Relaxed surfaces of ZnCa4O5 (R-3m)

Miller indices refer to the conventional cell with roughly a = 3.3 Å, c = 40.5 Å. A slab's termination, or an adsorbate's site, needn't be the most stable one. Unless it was free, the lattice is the bulk crystal's, which may come from another functional.

A (1 0 -1 10) slab (20 Ca, 25 O and 5 Zn atoms), relaxed in r2SCAN+rVV10:
50
Lattice="3.3177 0 0 0 16.4299 0 0 0 24.5896" pbc="T T F"
O 0 3.181 7.54
Ca 1.659 4.895 7.504
O 0 6.614 7.542
Ca 1.659 8.33 7.547
Ca 1.659 1.471 7.556
O 0 10.02 7.695
Ca 1.659 14.521 7.722
O 0 16.199 7.653
O 0 12.899 7.922
Zn 1.659 11.487 7.98
O 1.659 1.486 9.904
Ca 0 3.186 9.879
O 1.659 4.878 9.861
Ca 0 6.569 9.885
O 1.659 8.248 9.915
Ca 0 9.926 9.981
O 1.659 11.588 10.027
Ca 0 16.228 9.996
Zn 0 13.124 10.066
O 1.659 14.583 10.076
O 0 3.177 12.246
O 0 13.274 12.23
Ca 1.659 1.48 12.283
Ca 1.659 4.864 12.265
O 0 6.54 12.295
Ca 1.659 8.217 12.325
O 0 9.904 12.343
Ca 1.659 11.6 12.306
Zn 1.659 14.755 12.295
O 0 16.236 12.359
O 1.659 14.926 14.514
Zn 0 16.386 14.524
O 1.659 1.492 14.563
Ca 0 3.154 14.608
Ca 0 13.282 14.593
O 1.659 4.832 14.674
Ca 0 6.511 14.705
O 1.659 8.202 14.729
Ca 0 9.894 14.711
O 1.659 11.594 14.686
Zn 1.659 1.593 16.609
O 0 0.181 16.668
O 0 3.061 16.894
O 0 13.311 16.937
Ca 1.659 14.989 16.868
Ca 1.659 4.75 17.043
O 0 6.466 17.047
O 0 9.899 17.05
Ca 1.659 11.609 17.034
Ca 1.659 8.185 17.086

A (10-17) slab (32 Ca, 40 O and 8 Zn atoms), relaxed in r2SCAN+rVV10:
80
Lattice="6.6355 0 0 -1.6589 14.9385 0 0 0 25.2905" pbc="T T F"
Ca 3.318 3.069 8.095
Ca 0 3.348 8.145
O 1.569 1.667 8.18
O 5.066 1.667 8.18
Zn 0 0.662 8.33
O 1.687 4.835 8.339
O 4.949 4.835 8.339
Ca 3.318 6.447 8.52
Ca 0 6.498 8.525
O 1.658 8.11 8.771
O 4.977 8.107 8.772
Ca 3.322 9.749 8.973
Ca -0.005 9.758 8.979
O 1.659 11.382 9.257
O 4.976 11.387 9.254
Ca 0.054 13.027 9.494
Ca 3.264 13.025 9.492
O 4.976 14.439 9.773
O 1.659 14.72 9.931
Zn 1.903 1.343 10.21
Zn 4.732 1.342 10.209
O 3.318 2.825 10.471
O 0 2.853 10.495
Ca 1.67 4.433 10.674
Ca 4.966 4.433 10.674
O 0 6.105 10.831
O 3.318 6.1 10.885
Ca 1.665 7.756 11.097
Ca 4.97 7.757 11.099
O -0.001 9.408 11.323
O 3.319 9.407 11.324
Ca 1.661 11.042 11.597
Ca 4.974 11.059 11.575
O 0.008 12.704 11.826
O 3.31 12.705 11.826
Ca 4.977 14.371 12.037
Ca 1.659 14.362 12.129
O 1.64 1.104 12.275
O 4.995 1.105 12.275
Zn 0 2.511 12.508
Zn 3.318 2.647 12.783
O 1.678 4.053 13.016
O 4.958 4.053 13.016
Ca 0 5.734 13.161
Ca 3.318 5.726 13.254
O 1.651 7.393 13.464
O 4.985 7.392 13.465
Ca 3.32 9.038 13.715
Ca -0.002 9.055 13.693
O 1.66 10.689 13.967
O 4.976 10.69 13.967
Ca -0.006 12.34 14.193
Ca 3.324 12.34 14.192
O 4.977 13.996 14.406
O 1.659 13.991 14.459
Ca 1.648 0.725 14.616
Ca 4.987 0.725 14.616
O 0 2.333 14.82
O 3.317 2.305 14.795
Zn 1.415 3.815 15.081
Zn 5.221 3.816 15.081
O 0 5.377 15.359
O 3.318 5.658 15.518
Ca 1.605 7.07 15.797
Ca 5.03 7.071 15.799
O 0 8.714 16.034
O 3.319 8.709 16.037
Ca 1.664 10.338 16.312
Ca 4.972 10.348 16.318
O 0.001 11.986 16.519
O 3.317 11.989 16.519
Ca 1.658 13.598 16.766
Ca 4.977 13.65 16.771
O 1.631 0.323 16.951
O 5.004 0.323 16.952
Zn 3.318 4.496 16.961
Ca 3.318 1.81 17.146
O 1.749 3.491 17.111
O 4.887 3.491 17.11
Ca 0 2.089 17.195
